Relaxed structures: Ru(0001) on TaN(10−10) (tungsten carbide structure)

The metal film is strained to fit the substrate, and the learned potential PET-MAD placed it. DFT then relaxed the substrate's upper half and the film's two nearest planes, with the rest of the film rigid.

The substrate's slab alone (40 N and 40 Ta atoms), relaxed in r2SCAN+rVV10:
80
Lattice="-2.9298 -8.6401 0 8.7895 -2.88 0 0 0 28.1699" pbc="T T F"
N -0.025 -8.658 5.5
N 2.905 -8.658 5.5
N 5.835 -8.658 5.5
N -0.025 -5.778 5.5
N 2.905 -5.778 5.5
N 5.835 -5.778 5.5
N -0.025 -2.898 5.5
N 2.905 -2.898 5.5
N 5.835 -2.898 5.5
N 8.764 -2.898 5.5
Ta 4.371 -10.097 5.959
Ta -1.488 -7.217 5.959
Ta 1.441 -7.217 5.959
Ta 4.371 -7.217 5.959
Ta 7.301 -7.217 5.959
Ta 1.441 -4.337 5.959
Ta 4.371 -4.337 5.959
Ta 7.301 -4.337 5.959
Ta 1.441 -1.457 5.959
Ta 4.371 -1.457 5.959
Ta 0 -8.641 8.303
Ta 2.93 -8.641 8.303
Ta 5.86 -8.641 8.303
Ta 0 -5.761 8.303
Ta 2.93 -5.761 8.303
Ta 5.86 -5.761 8.303
Ta 0 -2.881 8.303
Ta 2.93 -2.881 8.303
Ta 5.86 -2.881 8.303
Ta 0 -0.001 8.303
N 4.395 -10.08 9.175
N -1.465 -7.2 9.175
N 1.465 -7.2 9.175
N 4.395 -7.2 9.175
N -1.465 -4.32 9.175
N 1.465 -4.32 9.175
N 4.395 -4.32 9.175
N 7.325 -4.32 9.175
N 1.465 -1.44 9.175
N 4.395 -1.44 9.175
Ta -1.465 -8.64 10.866
Ta 1.465 -8.64 10.866
Ta 4.395 -8.64 10.866
Ta -1.465 -5.76 10.866
Ta 1.465 -5.76 10.866
Ta 4.395 -5.76 10.866
Ta 7.325 -5.76 10.866
Ta 1.465 -2.88 10.866
Ta 4.395 -2.88 10.866
Ta 7.325 -2.88 10.866
N 2.93 -10.08 11.704
N 5.86 -10.08 11.704
N 0 -7.2 11.704
N 2.93 -7.2 11.704
N 5.86 -7.2 11.704
N 0 -4.32 11.704
N 2.93 -4.32 11.704
N 5.86 -4.32 11.704
N 0 -1.44 11.704
N 2.93 -1.44 11.704
Ta 0 -8.641 13.458
Ta 2.93 -8.641 13.458
Ta 5.86 -8.641 13.458
Ta 0 -5.761 13.458
Ta 2.93 -5.761 13.458
Ta 5.86 -5.761 13.458
Ta 0 -2.881 13.458
Ta 2.93 -2.881 13.458
Ta 5.86 -2.881 13.458
Ta 0 -0.001 13.458
N 4.395 -10.081 14.061
N -1.465 -7.201 14.061
N 1.465 -7.201 14.061
N 4.395 -7.201 14.061
N -1.465 -4.321 14.061
N 1.465 -4.321 14.061
N 4.395 -4.321 14.061
N 7.325 -4.321 14.061
N 1.465 -1.44 14.061
N 4.395 -1.44 14.061

The strained film alone (60 Ru atoms), relaxed in r2SCAN+rVV10:
60
Lattice="-2.9298 -8.6401 0 8.7895 -2.88 0 0 0 28.1699" pbc="T T F"
Ru 4.495 -10.291 16.275
Ru 1.956 -10.099 16.275
Ru 5.862 -8.179 16.275
Ru 3.323 -7.987 16.275
Ru 0.784 -7.795 16.275
Ru -1.755 -7.603 16.275
Ru 7.229 -6.067 16.275
Ru 4.69 -5.875 16.275
Ru 2.151 -5.683 16.275
Ru -0.388 -5.491 16.275
Ru 6.057 -3.763 16.275
Ru 3.518 -3.571 16.275
Ru 0.979 -3.379 16.275
Ru 2.346 -1.267 16.275
Ru -0.193 -1.075 16.275
Ru 5.719 -11.12 18.413
Ru 4.547 -8.816 18.413
Ru 2.008 -8.624 18.413
Ru -0.531 -8.432 18.413
Ru 5.915 -6.705 18.413
Ru 3.375 -6.513 18.413
Ru 0.836 -6.32 18.413
Ru -1.703 -6.128 18.413
Ru 7.282 -4.593 18.413
Ru 4.743 -4.401 18.413
Ru 2.204 -4.209 18.413
Ru -0.336 -4.017 18.413
Ru 6.11 -2.289 18.413
Ru 3.571 -2.097 18.413
Ru 1.032 -1.905 18.413
Ru 4.504 -10.286 20.605
Ru 1.965 -10.094 20.605
Ru 5.872 -8.174 20.605
Ru 3.332 -7.982 20.605
Ru 0.793 -7.79 20.605
Ru -1.746 -7.598 20.605
Ru 7.239 -6.062 20.605
Ru 4.7 -5.87 20.605
Ru 2.16 -5.678 20.605
Ru -0.379 -5.486 20.605
Ru 6.067 -3.758 20.605
Ru 3.528 -3.566 20.605
Ru 0.989 -3.374 20.605
Ru 2.356 -1.262 20.605
Ru -0.183 -1.07 20.605
Ru 5.741 -11.118 22.733
Ru 4.569 -8.814 22.733
Ru 2.03 -8.622 22.733
Ru -0.509 -8.43 22.733
Ru 5.937 -6.702 22.733
Ru 3.398 -6.51 22.733
Ru 0.858 -6.318 22.733
Ru -1.681 -6.126 22.733
Ru 7.304 -4.59 22.733
Ru 4.765 -4.398 22.733
Ru 2.226 -4.206 22.733
Ru -0.314 -4.014 22.733
Ru 6.132 -2.286 22.733
Ru 3.593 -2.094 22.733
Ru 1.054 -1.902 22.733
